Relaxed structures: Fm-3m Al(111) on Pnnm Zr2Se(100)

17 cells of Al(111) on 2 of Zr2Se(100), with [2-31] along [001]; the film is strained by +1.7% and −3.4% in the plane and +0.9% along its normal. The learned potential PET-MAD placed the film on the substrate, for up to three pairs of terminations. DFT then relaxed up to 6 Å on each side of the interface, with the rest of the substrate held and the rest of the film rigid, and the same atoms of each slab alone.

The interface (Al102Se24Zr48), relaxed in r2SCAN+rVV10:
174
Lattice="7.2359 0 0 0 15.8186 0 0 0 40.32" pbc="T T F"
Se 1.808 9.112 7.163
Se 5.426 9.112 7.163
Se 1.808 5.479 7.964
Se 5.426 5.479 7.964
Zr 3.617 10.943 8.035
Zr 7.235 10.943 8.035
Zr 3.617 7.495 8.52
Zr 7.235 7.495 8.52
Zr 3.613 14.637 8.951
Zr 7.231 14.637 8.951
Zr 1.808 1.27 9.308
Zr 5.426 1.27 9.308
Se 1.807 12.534 9.31
Se 5.425 12.534 9.31
Zr 3.617 4 9.395
Zr 7.235 4 9.395
Zr 1.808 9.63 9.985
Zr 5.426 9.63 9.985
Zr 1.806 6.149 10.741
Zr 5.424 6.149 10.741
Se 1.808 3.28 11.306
Se 5.426 3.28 11.306
Zr 3.614 11.91 11.353
Zr 7.232 11.91 11.353
Zr 1.809 14.559 11.387
Zr 5.427 14.559 11.387
Zr 0.001 1.218 11.833
Zr 3.619 1.218 11.833
Zr 3.614 8.29 12.22
Zr 7.232 8.29 12.22
Se 1.806 10.316 12.664
Se 5.424 10.316 12.664
Zr 0 4.69 12.87
Zr 3.618 4.69 12.87
Se 0 14.555 13.445
Se 3.618 14.555 13.445
Se 1.809 6.645 13.546
Se 5.427 6.645 13.546
Zr 1.809 12.599 14.121
Zr 5.427 12.599 14.121
Se 0.001 2.405 14.264
Se 3.621 2.406 14.269
Zr 1.811 0.385 14.69
Zr 5.427 0.386 14.697
Zr 1.761 9.115 15.14
Zr 5.457 9.116 15.142
Zr 3.62 6.62 15.643
Zr 1.811 4.018 15.678
Zr 5.434 4.013 15.689
Zr 7.231 6.632 15.659
Se 3.614 11.182 15.732
Se 7.226 11.18 15.757
Zr 0.005 14.032 16.165
Zr 3.611 14.033 16.171
Zr 0.006 1.8 16.891
Zr 3.621 1.816 16.908
Zr 3.593 9.027 17.626
Se 0.012 4.6 17.712
Se 3.619 4.631 17.697
Zr 1.802 11.722 17.789
Zr 5.411 11.72 17.813
Zr 7.211 9.157 17.967
Zr 1.82 15.399 18.238
Zr 5.414 15.368 18.241
Zr 1.784 6.617 18.453
Zr 5.449 6.608 18.466
Se 3.597 13.413 18.928
Se 0.002 13.456 18.904
Zr 1.838 3.206 19.266
Zr 5.443 3.308 19.345
Se 3.666 1.169 19.482
Se 7.215 1.18 19.472
Al 2.111 9.391 19.97
Al 4.938 9.565 19.982
Al 7.134 10.915 20.283
Al 7.066 7.946 20.616
Al 3.706 7.2 20.68
Al 1.379 5.826 21.274
Al 5.811 5.486 21.35
Al 3.417 4.131 21.544
Al 4.722 11.99 21.5
Al 0.405 3.318 21.677
Al 2.049 11.571 21.68
Al 7.045 13.324 21.69
Al 2.314 14.379 21.685
Al 4.882 15.115 21.708
Al 0.16 0.231 21.812
Al 2.576 1.437 21.825
Al 5.276 2.113 21.883
Al 5.664 9.491 22.723
Al 2.942 8.69 22.754
Al 0.493 7.631 23.496
Al 2.661 5.835 23.731
Al 5.146 6.806 23.733
Al 0.075 4.915 23.819
Al 4.795 3.92 23.903
Al 0.884 10.292 23.858
Al 3.541 11.113 23.896
Al 6.044 12.065 23.904
Al 1.365 13.041 23.914
Al 3.909 13.945 23.89
Al 1.761 0.053 23.988
Al 4.301 0.985 23.981
Al 6.922 1.984 23.951
Al 2.226 3.021 23.963
Al 6.435 14.898 23.985
Al 5.915 0.706 26.184
Al 1.232 1.637 26.184
Al 3.786 2.567 26.184
Al 6.34 3.498 26.184
Al 1.658 4.428 26.184
Al 4.212 5.359 26.184
Al 6.766 6.289 26.184
Al 2.084 7.22 26.184
Al 4.638 8.15 26.184
Al 7.191 9.081 26.184
Al 2.509 10.011 26.184
Al 5.063 10.942 26.184
Al 0.381 11.872 26.184
Al 2.935 12.803 26.184
Al 5.489 13.733 26.184
Al 0.807 14.664 26.184
Al 3.361 15.594 26.184
Al 0.239 0.396 28.502
Al 2.793 1.327 28.502
Al 5.347 2.257 28.502
Al 0.665 3.188 28.502
Al 3.219 4.118 28.502
Al 5.773 5.049 28.502
Al 1.091 5.979 28.502
Al 3.644 6.91 28.502
Al 6.198 7.84 28.502
Al 1.516 8.771 28.502
Al 4.07 9.701 28.502
Al 6.624 10.632 28.502
Al 1.942 11.562 28.502
Al 4.496 12.493 28.502
Al 7.05 13.423 28.502
Al 2.368 14.354 28.502
Al 4.921 15.284 28.502
Al 1.817 0.055 30.811
Al 4.371 0.985 30.811
Al 6.925 1.916 30.811
Al 2.243 2.846 30.811
Al 4.797 3.777 30.811
Al 0.115 4.707 30.811
Al 2.669 5.638 30.811
Al 5.223 6.568 30.811
Al 0.54 7.499 30.811
Al 3.094 8.429 30.811
Al 5.648 9.36 30.811
Al 0.966 10.29 30.811
Al 3.52 11.221 30.811
Al 6.074 12.151 30.811
Al 1.392 13.082 30.811
Al 3.946 14.012 30.811
Al 6.5 14.943 30.811
Al 5.943 0.66 33.143
Al 1.261 1.591 33.143
Al 3.815 2.521 33.143
Al 6.369 3.452 33.143
Al 1.686 4.382 33.143
Al 4.24 5.313 33.143
Al 6.794 6.243 33.143
Al 2.112 7.174 33.143
Al 4.666 8.104 33.143
Al 7.22 9.035 33.143
Al 2.538 9.965 33.143
Al 5.091 10.896 33.143
Al 0.409 11.826 33.143
Al 2.963 12.757 33.143
Al 5.517 13.687 33.143
Al 0.835 14.618 33.143
Al 3.389 15.548 33.143

The strained slab of Fm-3m Al(111) alone (Al102), relaxed in r2SCAN+rVV10:
102
Lattice="7.2359 0 0 0 15.8186 0 0 0 25.6" pbc="T T F"
Al 0.171 0.346 7.045
Al 2.724 1.276 7.045
Al 5.278 2.207 7.046
Al 0.596 3.137 7.045
Al 3.15 4.068 7.046
Al 5.704 4.998 7.046
Al 1.022 5.929 7.046
Al 3.575 6.859 7.045
Al 6.129 7.79 7.045
Al 1.447 8.72 7.046
Al 4.001 9.651 7.046
Al 6.555 10.582 7.046
Al 1.873 11.512 7.045
Al 4.427 12.443 7.045
Al 6.981 13.373 7.046
Al 2.299 14.303 7.045
Al 4.853 15.234 7.045
Al 1.749 0.024 9.345
Al 4.303 0.955 9.345
Al 6.856 1.885 9.345
Al 2.174 2.816 9.345
Al 4.728 3.746 9.345
Al 0.046 4.677 9.345
Al 2.6 5.607 9.345
Al 5.154 6.538 9.345
Al 0.472 7.468 9.345
Al 3.026 8.399 9.345
Al 5.58 9.329 9.345
Al 0.898 10.26 9.345
Al 3.451 11.19 9.345
Al 6.005 12.121 9.345
Al 1.323 13.051 9.345
Al 3.877 13.982 9.345
Al 6.431 14.912 9.345
Al 5.874 0.623 11.642
Al 1.192 1.554 11.642
Al 3.746 2.484 11.642
Al 6.3 3.415 11.642
Al 1.618 4.346 11.642
Al 4.171 5.276 11.642
Al 6.725 6.207 11.642
Al 2.043 7.137 11.642
Al 4.597 8.068 11.642
Al 7.151 8.998 11.642
Al 2.469 9.929 11.642
Al 5.023 10.859 11.642
Al 0.341 11.79 11.642
Al 2.894 12.72 11.642
Al 5.448 13.651 11.642
Al 0.766 14.581 11.642
Al 3.32 15.512 11.642
Al 0.199 0.313 13.959
Al 2.753 1.244 13.959
Al 5.306 2.174 13.959
Al 0.624 3.105 13.959
Al 3.178 4.035 13.959
Al 5.732 4.966 13.959
Al 1.05 5.896 13.959
Al 3.604 6.827 13.959
Al 6.158 7.757 13.959
Al 1.476 8.688 13.959
Al 4.029 9.618 13.959
Al 6.583 10.549 13.959
Al 1.901 11.479 13.959
Al 4.455 12.41 13.959
Al 7.009 13.34 13.959
Al 2.327 14.271 13.959
Al 4.881 15.201 13.959
Al 4.331 0.902 16.269
Al 6.885 1.833 16.269
Al 2.203 2.764 16.269
Al 4.756 3.694 16.269
Al 0.074 4.625 16.269
Al 2.628 5.555 16.269
Al 5.182 6.486 16.269
Al 0.5 7.416 16.269
Al 3.054 8.347 16.269
Al 5.608 9.277 16.269
Al 0.926 10.208 16.269
Al 3.479 11.138 16.269
Al 6.033 12.069 16.269
Al 1.351 12.999 16.269
Al 3.905 13.93 16.269
Al 6.459 14.86 16.269
Al 1.777 15.791 16.269
Al 5.902 0.578 18.6
Al 1.22 1.508 18.6
Al 3.774 2.439 18.6
Al 6.328 3.369 18.6
Al 1.646 4.3 18.6
Al 4.2 5.23 18.6
Al 6.754 6.161 18.6
Al 2.071 7.091 18.6
Al 4.625 8.022 18.6
Al 7.179 8.952 18.6
Al 2.497 9.883 18.6
Al 5.051 10.813 18.6
Al 0.369 11.744 18.6
Al 2.923 12.674 18.6
Al 5.477 13.605 18.6
Al 0.795 14.535 18.6
Al 3.349 15.466 18.6
